Relaxed surfaces of AgAu5 (C2/m)

Miller indices refer to the conventional cell with roughly a = 5.0 Å, b = 8.7 Å, c = 5.0 Å, beta = 109.5°. A slab's termination, or an adsorbate's site, needn't be the most stable one. Unless it was free, the lattice is the bulk crystal's, which may come from another functional.

A (001) slab (3 Ag and 15 Au atoms), relaxed in r2SCAN with the first 6 atoms held:
18
Lattice="5.0592 0 0 -2.5237 4.3848 0 0 0 26.2233" pbc="T T F"
Au 2.502 1.416 11.929
Au -0.021 2.875 11.929
Au 2.508 4.338 11.929
Ag 0.809 1.399 14.294
Au 3.337 2.863 14.294
Au 0.817 4.32 14.294
Au 0.83 1.435 7.184
Au 3.357 2.895 7.199
Au 0.835 4.354 7.199
Au 4.202 1.425 9.577
Ag 1.668 2.885 9.561
Au -0.861 4.352 9.577
Au 4.181 1.378 16.648
Au -0.892 4.311 16.648
Au 1.652 2.856 16.655
Au 2.483 1.379 19.019
Au -0.043 2.84 19.019
Ag 2.488 4.303 19.089

A (13-1) slab (5 Ag and 25 Au atoms), relaxed in r2SCAN:
30
Lattice="5.7902 0 0 1.4068 7.5955 0 0 0 23.9489" pbc="T T F"
Au 1.436 0.84 7.211
Au 4.35 0.858 7.194
Ag 2.881 3.389 7.171
Au 5.775 3.384 7.227
Au 1.414 5.913 7.18
Au 4.318 5.935 7.216
Ag 0.003 0.004 9.602
Au 2.896 0.01 9.616
Au 1.446 2.538 9.608
Au 4.326 2.531 9.601
Au 2.871 5.066 9.592
Au 5.769 5.068 9.615
Au 2.895 1.684 11.987
Au 5.792 1.691 11.976
Au 1.434 4.215 11.974
Ag 4.329 4.215 11.974
Au 2.866 6.74 11.973
Au 5.763 6.746 11.962
Ag 1.458 0.831 14.347
Au 4.355 0.825 14.332
Au 2.889 3.363 14.334
Au 1.422 5.893 14.341
Au 4.332 5.9 14.348
Au 5.788 3.365 14.357
Au 4.34 2.495 16.733
Au 2.884 5.046 16.722
Au 1.432 7.591 16.738
Au 1.454 2.518 16.769
Ag 5.777 5.042 16.778
Au 4.308 7.573 16.754

A (010) slab (8 Ag and 40 Au atoms), relaxed in r2SCAN:
48
Lattice="5.7902 0 0 -0.0544 8.2741 0 0 0 31.9188" pbc="T T F"
Ag 4.329 2.069 7.397
Au 1.434 2.069 7.523
Au 2.879 4.178 8.617
Au 5.725 8.234 8.617
Au 5.754 4.161 8.652
Au 2.85 8.251 8.652
Au 4.302 6.206 9.948
Au 1.407 6.206 9.953
Au 4.329 2.069 10.227
Au 1.434 2.069 10.301
Ag 2.868 4.202 11.572
Au 5.754 4.203 11.589
Ag -0.054 8.21 11.572
Au 2.85 8.208 11.589
Au 4.329 2.069 13.043
Au 1.407 6.206 13.033
Au 4.302 6.206 13.045
Au 1.434 2.069 13.076
Au 2.869 4.142 14.502
Au 5.76 4.147 14.509
Au 2.844 8.264 14.509
Au 5.735 8.269 14.502
Au 1.434 2.069 15.947
Ag 4.329 2.069 15.949
Ag 1.407 6.206 15.969
Au 4.302 6.206 15.971
Au 0.001 0.005 17.416
Au 2.892 0.01 17.41
Au -0.024 4.127 17.41
Au 2.867 4.132 17.416
Au 4.302 6.206 18.843
Au 1.434 2.069 18.874
Au 4.329 2.069 18.886
Au 1.407 6.206 18.876
Ag 0 0.065 20.347
Au 2.886 0.066 20.33
Au -0.018 4.071 20.33
Ag 2.868 4.073 20.347
Au 4.302 6.206 21.617
Au 1.407 6.206 21.692
Au 1.434 2.069 21.971
Au 4.329 2.069 21.966
Au 0.011 0.041 23.302
Au 2.886 0.024 23.267
Au -0.018 4.113 23.267
Au 2.857 4.097 23.302
Au 4.302 6.206 24.396
Ag 1.407 6.206 24.522
